Relaxed surfaces of Hf5Ga2C3 (R-3m)

Miller indices refer to the conventional cell with roughly a = 3.3 Å, c = 50.2 Å. A slab's termination, or an adsorbate's site, needn't be the most stable one. Unless it was free, the lattice is the bulk crystal's, which may come from another functional.

A (0001) slab (3 C, 2 Ga and 5 Hf atoms), relaxed in r2SCAN with the first 5 atoms held:
10
Lattice="3.2866 0 0 -1.6433 2.8463 0 0 0 29.3101" pbc="T T F"
Hf 0 0 6.262
C 1.643 0.949 7.408
Hf 0 1.898 8.812
C 0 0 10.195
Hf 1.643 0.949 11.364
Ga 0 1.898 13.614
Hf 1.643 0.949 15.854
C 0 0 17.078
Hf 0 1.898 18.363
Ga 1.643 0.949 20.53

A (0001) slab with H added as an adsorbate (12 C, 8 Ga, 1 H and 20 Hf atoms), relaxed in r2SCAN with the first 20 atoms held:
41
Lattice="6.5732 0 0 -3.2866 5.6926 0 0 0 29.3101" pbc="T T F"
Ga 1.643 0.949 6.296
Ga 4.93 0.949 6.296
Ga 0 3.795 6.296
Ga 3.287 3.795 6.296
Hf 0 1.898 8.463
Hf 3.287 1.898 8.463
Hf -1.643 4.744 8.463
Hf 1.643 4.744 8.463
C 0 0 9.745
C 3.287 0 9.745
C -1.643 2.846 9.745
C 1.643 2.846 9.745
Hf 1.643 0.949 10.972
Hf 4.93 0.949 10.972
Hf 0 3.795 10.972
Hf 3.287 3.795 10.972
Ga 0 1.898 13.199
Ga 3.287 1.898 13.199
Ga -1.643 4.744 13.199
Ga 1.643 4.744 13.199
Hf 1.644 0.948 15.443
Hf 4.929 0.948 15.443
Hf 0 3.796 15.443
Hf 3.287 3.795 15.442
C 0 0 16.613
C 3.287 0 16.619
C -1.643 2.846 16.613
C 1.643 2.846 16.613
Hf 0 1.898 17.998
Hf 3.287 1.906 17.999
Hf -1.651 4.74 17.999
Hf 1.651 4.74 17.999
C 1.644 0.949 19.401
C 4.93 0.949 19.401
C 0 3.795 19.401
C 3.287 3.795 19.387
Hf 3.287 0 20.543
Hf -1.644 2.847 20.551
Hf 1.644 2.847 20.551
Hf -3.287 5.692 20.551
H 0 1.898 21.537

A (0001) slab with H added as an adsorbate (12 C, 8 Ga, 1 H and 20 Hf atoms), relaxed in r2SCAN with the first 20 atoms held:
41
Lattice="6.5732 0 0 -3.2866 5.6926 0 0 0 29.3101" pbc="T T F"
Ga 1.643 0.949 6.296
Ga 4.93 0.949 6.296
Ga 0 3.795 6.296
Ga 3.287 3.795 6.296
Hf 0 1.898 8.463
Hf 3.287 1.898 8.463
Hf -1.643 4.744 8.463
Hf 1.643 4.744 8.463
C 0 0 9.745
C 3.287 0 9.745
C -1.643 2.846 9.745
C 1.643 2.846 9.745
Hf 1.643 0.949 10.972
Hf 4.93 0.949 10.972
Hf 0 3.795 10.972
Hf 3.287 3.795 10.972
Ga 0 1.898 13.199
Ga 3.287 1.898 13.199
Ga -1.643 4.744 13.199
Ga 1.643 4.744 13.199
Hf 1.643 0.946 15.447
Hf 4.93 0.949 15.441
Hf -0.003 3.797 15.447
Hf 3.289 3.797 15.447
C 0 0 16.619
C 3.286 0 16.619
C -1.643 2.847 16.619
C 1.643 2.847 16.607
Hf 0 1.898 17.997
Hf 3.287 1.898 17.997
Hf -1.643 4.744 18.021
Hf 1.643 4.744 17.997
C 4.93 0.949 19.305
C 1.643 0.942 19.424
C -0.006 3.799 19.424
C 3.293 3.799 19.424
Hf 1.643 2.846 20.544
Hf 3.343 0.033 20.569
Hf 6.517 0.033 20.569
Hf 4.93 2.781 20.569
H 4.93 0.95 21.759

A (0001) slab with OH added as an adsorbate (12 C, 8 Ga, 1 H, 20 Hf and 1 O atoms), relaxed in r2SCAN with the first 20 atoms held:
42
Lattice="6.5732 0 0 -3.2866 5.6926 0 0 0 29.3101" pbc="T T F"
Ga 1.643 0.949 6.296
Ga 4.93 0.949 6.296
Ga 0 3.795 6.296
Ga 3.287 3.795 6.296
Hf 0 1.898 8.463
Hf 3.287 1.898 8.463
Hf -1.643 4.744 8.463
Hf 1.643 4.744 8.463
C 0 0 9.745
C 3.287 0 9.745
C -1.643 2.846 9.745
C 1.643 2.846 9.745
Hf 1.643 0.949 10.972
Hf 4.93 0.949 10.972
Hf 0 3.795 10.972
Hf 3.287 3.795 10.972
Ga 0 1.898 13.199
Ga 3.287 1.898 13.199
Ga -1.643 4.744 13.199
Ga 1.643 4.744 13.199
Hf 1.644 0.948 15.44
Hf 4.93 0.948 15.436
Hf 0 3.795 15.44
Hf 3.287 3.795 15.44
C -0.001 0 16.612
C 3.288 0 16.612
C -1.643 2.845 16.612
C 1.644 2.846 16.62
Hf -0.01 1.891 17.994
Hf 3.298 1.891 17.994
Hf -1.643 4.743 18.002
Hf 1.644 4.755 17.994
C 1.644 0.942 19.399
C 4.931 0.948 19.383
C -0.005 3.798 19.399
C 3.293 3.798 19.399
Hf 1.644 2.846 20.524
Hf 3.29 0.001 20.565
Hf 6.571 0.001 20.565
Hf 4.93 2.842 20.565
O -1.642 4.743 21.833
H -1.642 4.743 22.793

A (0001) slab with OH added as an adsorbate (12 C, 8 Ga, 1 H, 20 Hf and 1 O atoms), relaxed in r2SCAN with the first 20 atoms held:
42
Lattice="6.5732 0 0 -3.2866 5.6926 0 0 0 29.3101" pbc="T T F"
Ga 1.643 0.949 6.296
Ga 4.93 0.949 6.296
Ga 0 3.795 6.296
Ga 3.287 3.795 6.296
Hf 0 1.898 8.463
Hf 3.287 1.898 8.463
Hf -1.643 4.744 8.463
Hf 1.643 4.744 8.463
C 0 0 9.745
C 3.287 0 9.745
C -1.643 2.846 9.745
C 1.643 2.846 9.745
Hf 1.643 0.949 10.972
Hf 4.93 0.949 10.972
Hf 0 3.795 10.972
Hf 3.287 3.795 10.972
Ga 0 1.898 13.199
Ga 3.287 1.898 13.199
Ga -1.643 4.744 13.199
Ga 1.643 4.744 13.199
Hf 0.001 3.793 15.439
Hf 1.649 0.95 15.45
Hf 4.926 0.95 15.45
Hf 3.287 3.788 15.45
C -1.641 2.845 16.615
C 1.642 2.846 16.615
C -3.286 5.691 16.605
C 0.001 5.689 16.615
Hf 0.001 1.904 17.998
Hf 3.288 1.896 18.038
Hf -1.635 4.738 17.998
Hf 1.637 4.738 17.998
C 0.001 3.793 19.331
C 1.642 0.945 19.407
C 4.933 0.945 19.408
C 3.288 3.796 19.407
Hf -3.285 5.69 20.487
Hf -1.608 2.864 20.587
Hf 1.61 2.864 20.587
Hf 0.001 5.651 20.587
O 0.003 3.79 21.935
H 0.003 3.79 22.898

A (01-12) slab (12 C, 8 Ga and 20 Hf atoms), relaxed in r2SCAN:
40
Lattice="3.2866 0 0 0 16.6658 0 0 0 28.0449" pbc="T T F"
Ga 0 4.733 7.923
Hf 1.643 2.397 8.299
Hf 1.643 6.9 8.813
C 0 1.152 9.009
C 0 8.04 9.769
Hf 1.643 16.395 9.924
Ga 1.643 4.453 10.275
C 0 14.895 10.544
Hf 1.643 9.115 10.917
Hf 0 2.186 11.07
Hf 1.643 13.633 11.342
Hf 0 6.493 11.539
C 1.643 0.855 11.846
Ga 0 11.25 12.077
C 1.643 7.654 12.604
Hf 0 16.044 12.641
Ga 0 4.115 13.323
C 1.643 14.546 13.367
Hf 0 8.794 13.672
Hf 1.643 1.782 13.891
Hf 0 13.264 14.154
Hf 1.643 6.251 14.373
C 0 0.5 14.678
Ga 1.643 10.931 14.722
C 0 7.392 15.441
Hf 1.643 15.667 15.404
Ga 1.643 3.796 15.968
C 0 14.19 16.199
Hf 1.643 8.553 16.506
Hf 0 1.412 16.703
Hf 1.643 12.86 16.975
Hf 0 5.93 17.128
C 1.643 0.151 17.5
Ga 0 10.592 17.77
Hf 0 15.317 18.12
C 1.643 7.005 18.276
C 1.643 13.893 19.036
Hf 0 8.145 19.232
Hf 0 12.648 19.746
Ga 1.643 10.313 20.122

A (0 1 -1 11) slab (30 C, 20 Ga and 50 Hf atoms), relaxed in r2SCAN:
100
Lattice="6.5732 0 0 1.6433 19.5721 0 0 0 27.0394" pbc="T T F"
C 4.896 1.201 7.692
Hf 3.272 18.905 8.53
Hf 6.552 18.858 8.522
C 3.298 12.157 8.643
C 6.593 12.16 8.636
Hf 1.657 13.606 8.583
Hf 4.942 13.592 8.568
Ga 3.271 4.849 8.681
Hf 3.277 1.944 8.799
Hf 6.505 1.927 8.83
Ga 0.65 4.728 8.763
C 3.33 8.84 8.775
C 6.589 8.839 8.774
Hf 1.661 10.481 8.852
Hf 4.948 10.473 8.851
Ga 3.319 15.96 8.93
Hf 1.676 7.388 8.972
Hf 4.947 7.367 8.954
Ga 6.555 15.896 9.018
C 4.913 19.5 9.872
C 8.208 19.491 9.871
Ga 4.851 3.378 10.831
Hf 1.646 17.419 10.847
Ga 1.642 3.346 10.918
Hf 3.297 12.162 10.94
Hf 6.589 12.158 10.938
Hf 4.917 17.43 10.851
C 1.656 10.635 11.078
C 4.943 10.64 11.078
C 1.645 7.317 11.189
C 4.938 7.282 11.164
Hf 3.298 8.984 11.163
Hf 6.585 8.98 11.16
Ga 4.946 14.579 11.241
Hf 3.274 5.808 11.348
Hf 6.582 5.798 11.341
Ga 1.653 14.56 11.278
Hf 1.637 0.492 11.358
Hf 4.922 0.46 11.378
C 3.283 17.989 12.325
C 6.57 17.978 12.329
Hf 1.651 10.631 13.333
Hf 4.938 10.632 13.323
Hf 3.289 15.898 13.265
Hf 6.577 15.899 13.268
Ga 3.322 1.82 13.366
Ga 6.542 1.819 13.365
C 6.57 5.744 13.55
Hf 1.643 7.429 13.524
Hf 4.931 7.432 13.515
C 3.294 9.111 13.484
C 6.576 9.117 13.49
C 3.279 5.75 13.556
Hf 1.635 4.229 13.716
Hf 4.922 4.23 13.707
Ga 3.251 13.04 13.674
Ga 6.604 13.041 13.674
Hf 1.639 18.534 13.771
Hf 4.928 18.535 13.774
C 4.933 16.444 14.714
C 1.647 16.455 14.711
Hf 3.299 9.052 15.692
Hf 6.564 9.063 15.699
Hf 1.651 14.4 15.661
Hf 4.937 14.368 15.681
Ga 1.628 0.282 15.799
Ga 4.921 0.301 15.762
Hf 3.275 5.876 15.876
Hf 6.561 5.881 15.88
C 4.929 7.543 15.851
C 1.635 7.579 15.875
C 1.631 4.221 15.962
C 4.917 4.226 15.961
Hf 3.277 2.699 16.1
Hf 6.558 2.703 16.102
Ga 4.932 11.515 16.122
Ga 1.722 11.483 16.208
Hf 3.3 17.002 16.189
Hf 6.571 17.014 16.193
C 3.303 14.933 17.167
C 6.582 14.942 17.169
Ga 1.661 18.537 18.021
Hf 1.626 7.493 18.086
Hf 4.898 7.473 18.068
Ga 4.898 18.473 18.109
Hf 1.625 4.388 18.188
Hf 4.912 4.38 18.188
Hf 3.297 12.917 18.24
Hf 6.641 12.934 18.21
C 3.243 6.02 18.264
C 6.557 6.022 18.266
Ga 5.923 10.132 18.276
C 3.275 2.703 18.396
C 6.554 2.7 18.403
Ga 3.302 10.012 18.359
Hf 1.632 1.268 18.472
Hf 4.917 1.254 18.456
Hf 4.945 15.528 18.509
Hf 1.665 15.574 18.517
C 1.677 13.66 19.347

A (10-14) slab (12 C, 8 Ga and 20 Hf atoms), relaxed in r2SCAN:
40
Lattice="3.2866 0 0 0 16.9868 0 0 0 28.1647" pbc="T T F"
Hf 0 1.061 7.728
C 1.643 0.055 8.628
Ga 0 3.588 8.954
Hf 1.643 5.822 9.417
C 0 7.222 9.93
Hf 0 15.98 9.995
Hf 1.643 1.628 10.357
Hf 1.643 8.625 10.629
C 1.643 14.786 11.021
Ga 0 11.031 11.159
C 0 0.626 11.527
Ga 1.643 4.076 11.662
Hf 0 6.398 12.12
Hf 0 13.745 12.091
C 1.643 7.834 12.707
Hf 1.643 16.445 12.702
Hf 0 2.157 13.202
Hf 0 9.25 13.351
Ga 1.643 11.665 13.512
C 0 15.196 13.847
C 1.643 1.155 14.318
Ga 0 4.686 14.653
Hf 1.643 7.101 14.814
Hf 1.643 14.194 14.963
C 0 8.517 15.458
Hf 0 16.892 15.462
Hf 1.643 9.953 16.045
Hf 1.643 2.606 16.074
Ga 0 12.275 16.503
C 1.643 15.725 16.637
Ga 1.643 5.32 17.006
C 0 1.565 17.144
Hf 0 7.726 17.535
Hf 0 14.723 17.808
Hf 1.643 0.371 18.17
C 1.643 9.129 18.235
Hf 0 10.529 18.747
Ga 1.643 12.763 19.21
C 0 16.296 19.537
Hf 1.643 15.29 20.437

A (0001) slab (3 C, 2 Ga and 5 Hf atoms), relaxed in r2SCAN with the first 4 atoms held:
10
Lattice="3.2866 0 0 -1.6433 2.8463 0 0 0 29.3304" pbc="T T F"
Ga 0 0 12.222
Hf 1.643 0.949 14.469
C 0 1.898 15.639
Hf 0 0 17.026
Hf 0 0 7.49
C 0 1.898 8.739
Hf 1.643 0.949 9.987
C 1.643 0.949 18.395
Hf 0 1.898 19.59
Ga 0 0 21.779

A (01-18) slab (12 C, 8 Ga and 20 Hf atoms), relaxed in r2SCAN:
40
Lattice="3.2866 0 0 0 18.2143 0 0 0 25.5268" pbc="T T F"
Hf 0 17.901 7.632
Hf 1.643 12.934 8.325
Ga 0 15.229 8.466
C 0 11.526 8.597
C 1.643 0.587 8.696
Hf 1.643 9.903 9.026
C 0 8.267 9.165
Hf 1.643 6.833 9.541
Ga 0 4.285 9.647
Hf 0 1.434 10.084
Hf 1.643 16.979 10.128
Hf 0 11.879 10.885
Ga 1.643 14.281 10.862
C 1.643 10.368 11.197
Hf 0 8.729 11.499
C 0 17.811 11.465
C 1.643 7.092 11.745
Ga 1.643 3.201 11.824
Hf 0 5.626 12.129
Hf 1.643 0.394 12.774
Hf 0 15.871 12.753
Hf 1.643 10.639 13.398
Ga 0 13.064 13.702
C 0 9.173 13.782
Hf 1.643 7.536 14.027
C 1.643 16.669 14.062
C 0 5.897 14.329
Hf 1.643 4.386 14.642
Ga 0 1.984 14.664
Hf 1.643 14.831 15.443
Hf 0 17.5 15.399
Ga 1.643 11.98 15.88
Hf 0 9.432 15.985
C 1.643 7.998 16.362
Hf 0 6.362 16.501
C 0 15.678 16.831
C 1.643 4.739 16.93
Ga 1.643 1.036 17.061
Hf 0 3.331 17.201
Hf 1.643 16.578 17.894

A (0 1 -1 11) slab (15 C, 10 Ga and 25 Hf atoms), relaxed in r2SCAN with the first 20 atoms held:
50
Lattice="3.2866 0 0 1.6433 19.5721 0 0 0 26.0994" pbc="T T F"
Hf 1.643 17.426 10.848
Hf 3.287 12.123 10.87
Ga 1.643 3.366 10.958
C 1.643 10.628 11.049
Hf 3.287 8.948 11.112
C 1.643 7.268 11.175
Ga 1.643 14.53 11.266
Hf 1.643 0.47 11.376
Hf 3.287 5.773 11.354
C 3.287 17.975 12.316
Hf 1.643 10.605 13.278
Hf 3.287 15.908 13.256
Ga 3.287 1.848 13.366
Hf 1.643 7.43 13.52
C 3.287 9.11 13.457
C 3.287 5.75 13.582
Ga 3.287 13.012 13.674
Hf 1.643 4.255 13.762
Hf 1.643 18.525 13.784
C 1.643 16.458 14.724
C 1.643 1.134 7.703
Hf 1.643 13.552 8.531
Hf 3.287 18.843 8.507
C 3.287 12.112 8.586
Hf 3.287 1.915 8.721
Ga 3.287 4.789 8.744
C 3.287 8.794 8.75
Hf 1.643 10.425 8.809
Hf 1.643 7.317 8.95
Ga 3.287 15.854 9.032
C 1.643 19.466 9.893
Hf 3.287 9.072 15.674
Hf 1.643 14.383 15.697
Ga 1.643 0.309 15.778
Hf 3.287 5.905 15.907
C 1.643 7.584 15.868
C 1.643 4.245 16.002
Hf 3.287 2.72 16.126
Ga 1.643 11.492 16.173
Hf 3.287 17.005 16.194
C 3.287 14.964 17.141
Hf 1.643 7.53 18.085
Hf 3.287 12.984 18.132
Ga 1.643 18.479 18.11
Hf 1.643 4.41 18.219
C 3.287 6.055 18.282
Ga 3.287 10.139 18.338
C 3.287 2.712 18.42
Hf 1.643 1.265 18.48
Hf 1.643 15.551 18.547

A (0 1 -1 14) slab (15 C, 10 Ga and 25 Hf atoms), relaxed in r2SCAN:
50
Lattice="3.2866 0 0 0 21.2269 0 0 0 25.4528" pbc="T T F"
Hf 0 10.636 7.609
Ga 0 13.504 7.665
C 0 17.602 8.137
Hf 1.643 16.115 8.183
C 0 20.949 8.33
Hf 1.643 1.171 8.431
Hf 1.643 19.234 8.368
C 0 8.768 8.532
Ga 0 3.495 9.099
Hf 0 6.662 9.088
Ga 1.643 12.055 9.621
Hf 1.643 9.169 9.903
Hf 0 14.346 10.41
C 1.643 15.849 10.382
C 1.643 6.97 10.526
Hf 0 17.519 10.525
C 1.643 19.173 10.599
Hf 0 20.704 10.604
Ga 1.643 1.852 11.213
Hf 1.643 4.773 11.179
Hf 0 7.278 12.102
Ga 0 10.145 12.106
Hf 1.643 12.519 12.602
C 0 14.053 12.601
C 0 5.124 12.726
Hf 1.643 15.738 12.726
C 0 17.422 12.852
Hf 1.643 18.956 12.85
Ga 0 0.104 13.346
Hf 0 2.971 13.351
Ga 1.643 8.396 14.24
Hf 1.643 5.475 14.273
Hf 0 10.771 14.849
C 1.643 3.279 14.927
C 1.643 12.302 14.854
Hf 0 13.957 14.928
Hf 0 17.129 15.042
C 1.643 15.627 15.071
Hf 1.643 1.08 15.549
Ga 1.643 19.42 15.832
Hf 0 3.586 16.365
Ga 0 6.753 16.354
C 0 1.481 16.92
Hf 1.643 9.078 17.022
C 0 10.526 17.123
Hf 1.643 12.241 17.084
C 0 13.874 17.316
Hf 1.643 15.361 17.27
Ga 0 17.972 17.788
Hf 0 20.84 17.844

A (0 1 -1 23) slab (18 C, 12 Ga and 30 Hf atoms), relaxed in r2SCAN with the first 28 atoms held:
60
Lattice="3.2866 0 0 1.6433 27.3922 0 0 0 27.5469" pbc="T T F"
C 3.287 3.493 11.415
Hf 3.287 12.998 11.385
Hf 1.643 21.379 11.445
Hf 3.287 1.227 11.568
C 1.643 14.46 11.743
Ga 3.287 8.616 11.889
Hf 3.287 16.055 12.275
Ga 3.287 23.494 12.661
C 1.643 17.649 12.807
Hf 1.643 3.491 12.982
C 1.643 1.225 13.135
Hf 1.643 10.73 13.106
Hf 3.287 19.112 13.165
Hf 3.287 26.352 13.289
C 3.287 12.193 13.464
Ga 1.643 6.349 13.609
Hf 1.643 13.787 13.996
Ga 1.643 21.226 14.382
C 3.287 15.382 14.528
Hf 3.287 1.223 14.703
Hf 3.287 8.463 14.826
Hf 1.643 16.845 14.886
C 1.643 26.35 14.856
Hf 1.643 24.084 15.009
C 1.643 9.925 15.184
Ga 3.287 4.081 15.33
Hf 3.287 11.52 15.716
Ga 3.287 18.959 16.102
C 3.287 7.584 8.027
Ga 3.287 2.003 8.059
Hf 3.287 5.576 8.158
Hf 1.643 7.993 9.246
Ga 1.643 0.321 9.408
C 1.643 5.673 9.656
Hf 1.643 15.331 9.719
Hf 1.643 3.401 9.88
C 3.287 16.755 10.017
Ga 1.643 10.673 10.289
Hf 1.643 18.298 10.666
Ga 1.643 25.762 10.96
C 3.287 19.973 11.056
Hf 3.287 5.733 11.241
C 1.643 13.126 16.274
Hf 3.287 26.323 16.408
Hf 1.643 6.19 16.494
C 3.287 24.069 16.549
Hf 3.287 14.579 16.593
Hf 3.287 21.838 16.714
C 3.287 7.652 16.914
Ga 1.643 2.045 16.954
Hf 1.643 9.243 17.394
C 3.287 10.839 17.971
Hf 1.643 24.059 18.044
Ga 3.287 0.367 18.23
Hf 3.287 3.987 18.22
Hf 1.643 12.276 18.332
C 1.643 5.362 18.646
Hf 3.287 7.014 19.038
C 1.643 8.541 19.676
Hf 3.287 9.96 19.987

A (0 1 -1 26) slab (21 C, 14 Ga and 35 Hf atoms), relaxed in r2SCAN with the first 39 atoms held:
70
Lattice="3.2866 0 0 0 29.7095 0 0 0 29.5255" pbc="T T F"
Hf 0 6.077 11.738
C 1.643 20.931 11.738
Hf 1.643 18.661 11.76
Hf 1.643 0.713 12.259
C 1.643 7.638 12.361
Ga 1.643 26.019 12.508
Ga 0 13.481 12.554
C 0 2.152 12.701
Hf 0 9.077 12.803
Hf 1.643 3.713 13.324
Hf 0 16.297 13.346
C 0 18.568 13.324
Hf 0 20.839 13.303
Hf 0 28.059 13.845
C 0 5.274 13.948
Ga 1.643 11.117 14.141
Ga 0 23.656 14.094
C 1.643 29.498 14.287
Hf 1.643 6.714 14.39
Hf 0 1.35 14.911
Hf 1.643 13.934 14.932
C 1.643 16.205 14.911
Hf 1.643 18.476 14.889
Hf 1.643 25.696 15.431
C 1.643 2.911 15.534
Ga 0 8.754 15.727
Ga 1.643 21.292 15.68
C 0 27.135 15.873
Hf 0 4.351 15.976
Hf 0 11.571 16.519
C 0 13.841 16.497
Hf 0 16.112 16.475
Hf 1.643 28.696 16.497
Hf 0 23.332 17.018
C 0 0.548 17.12
Ga 1.643 6.391 17.313
Ga 0 18.929 17.267
C 1.643 24.772 17.46
Hf 1.643 1.987 17.562
Hf 0 7.882 7.564
C 1.643 9.283 7.957
Hf 0 10.771 8.68
Hf 1.643 5.48 9.084
C 1.643 12.396 9.166
C 0 6.895 9.529
Hf 0 13.747 9.67
Ga 0 17.361 9.851
Hf 1.643 8.45 10.194
Hf 0 20.94 10.224
C 0 22.954 10.234
Hf 0 3.069 10.675
C 0 10.013 10.766
Ga 1.643 15.606 11.046
C 1.643 4.503 11.083
Hf 1.643 11.448 11.264
Hf 1.643 23.277 11.479
C 1.643 11.494 18.038
Hf 0 26.376 17.974
Hf 1.643 9.209 18.099
Hf 1.643 13.779 18.076
Ga 1.643 16.734 18.713
C 1.643 27.879 18.71
Ga 0 4.252 18.85
Hf 0 29.281 19.095
C 0 9.155 19.639
Hf 0 11.399 19.609
Hf 0 6.942 19.743
Ga 0 14.462 20.313
Hf 1.643 9.096 21.141
Ga 1.643 12.7 21.493

A (0 1 -1 20) slab (18 C, 12 Ga and 30 Hf atoms), relaxed in r2SCAN with the first 25 atoms held:
60
Lattice="3.2866 0 0 0 25.1836 0 0 0 27.0299" pbc="T T F"
C 1.643 6.399 11.5
Hf 0 22.868 11.614
Ga 0 15.474 11.799
Hf 0 8.027 11.922
C 0 20.618 11.922
Ga 0 0.579 12.045
Hf 0 18.368 12.229
C 1.643 9.654 12.343
Hf 0 11.137 12.601
Hf 1.643 2.771 13.114
C 0 4.255 13.371
Hf 1.643 20.724 13.485
Ga 1.643 13.33 13.67
Hf 1.643 5.882 13.793
C 1.643 18.474 13.793
Ga 1.643 23.618 13.916
Hf 1.643 16.224 14.101
C 0 7.509 14.215
Hf 1.643 8.993 14.472
Hf 0 0.626 14.985
C 1.643 2.11 15.243
Hf 0 18.579 15.357
Ga 0 11.185 15.542
Hf 0 3.737 15.664
C 0 16.329 15.664
Hf 0 9.282 7.551
C 1.643 10.716 7.768
Hf 0 12.288 8.299
C 1.643 13.962 8.573
Hf 0 22.599 8.571
Ga 0 18.962 8.653
Hf 0 15.364 8.902
Hf 1.643 7.079 9.381
C 0 8.541 9.626
Hf 1.643 24.916 9.701
Hf 1.643 10.182 10.091
Ga 1.643 17.378 10.051
C 1.643 22.742 10.077
Ga 1.643 2.546 10.241
Hf 1.643 20.516 10.379
C 0 11.8 10.461
Hf 1.643 13.285 10.78
Hf 0 4.897 11.252
Ga 0 21.581 15.829
Hf 0 14.108 15.988
C 1.643 5.363 16.107
Hf 0 6.861 16.345
Hf 1.643 23.739 16.823
Hf 1.643 16.52 17.191
C 0 25.139 17.174
Ga 1.643 9.222 17.282
Hf 1.643 1.627 17.429
Ga 1.643 19.843 17.367
C 1.643 14.269 17.576
C 0 3.213 17.971
Hf 1.643 11.965 18.116
Hf 1.643 4.649 18.176
Ga 0 18.274 18.689
Hf 0 14.435 19.059
C 0 12.446 19.311

A (0 1 -1 17) slab (18 C, 12 Ga and 30 Hf atoms), relaxed in r2SCAN with the first 25 atoms held:
60
Lattice="3.2866 0 0 1.6433 23.1148 0 0 0 28.6774" pbc="T T F"
Hf 3.287 9.212 12.003
C 1.643 10.868 12.291
Hf 3.287 12.368 12.427
Hf 1.643 21.994 12.533
Ga 3.287 1.799 12.728
C 1.643 19.777 13.022
Ga 1.643 14.64 13.316
Hf 1.643 17.559 13.511
Hf 1.643 4.071 13.617
C 3.287 5.57 13.753
Hf 1.643 7.226 14.041
C 3.287 8.882 14.33
Hf 1.643 10.382 14.466
Hf 3.287 20.008 14.572
Ga 3.287 22.927 14.767
C 3.287 17.79 15.061
Ga 3.287 12.654 15.355
Hf 3.287 15.573 15.55
Hf 3.287 2.084 15.655
C 1.643 3.584 15.792
Hf 3.287 5.24 16.08
C 1.643 6.896 16.369
Hf 3.287 8.396 16.505
Hf 1.643 18.022 16.611
Ga 1.643 20.941 16.806
Hf 3.287 10.142 7.539
C 1.643 11.59 7.649
Hf 3.287 13.203 8.061
C 1.643 14.884 8.213
Hf 3.287 16.317 8.445
Ga 1.643 18.55 9.277
Hf 1.643 8.087 9.52
Hf 1.643 21.5 9.493
C 3.287 9.562 9.67
Hf 1.643 11.229 10.001
C 3.287 12.874 10.253
Hf 1.643 0.794 10.474
Hf 1.643 14.385 10.452
Ga 1.643 3.624 10.771
C 3.287 21.756 10.994
Ga 3.287 16.682 11.262
Hf 3.287 19.56 11.468
Hf 3.287 6.042 11.58
C 1.643 7.55 11.673
C 1.643 15.781 17.068
Hf 1.643 0.13 17.634
Ga 1.643 10.624 17.602
Hf 1.643 13.593 17.616
C 3.287 1.555 17.866
Hf 1.643 3.29 18.017
C 3.287 4.88 18.423
Hf 1.643 6.371 18.532
Hf 3.287 16.098 18.587
Ga 3.287 19.323 18.57
C 3.287 13.903 19.18
Ga 3.287 8.836 19.29
Hf 3.287 11.694 19.974
Ga 1.643 17.874 20.048
Hf 1.643 14.246 20.641
C 1.643 12.294 21.114
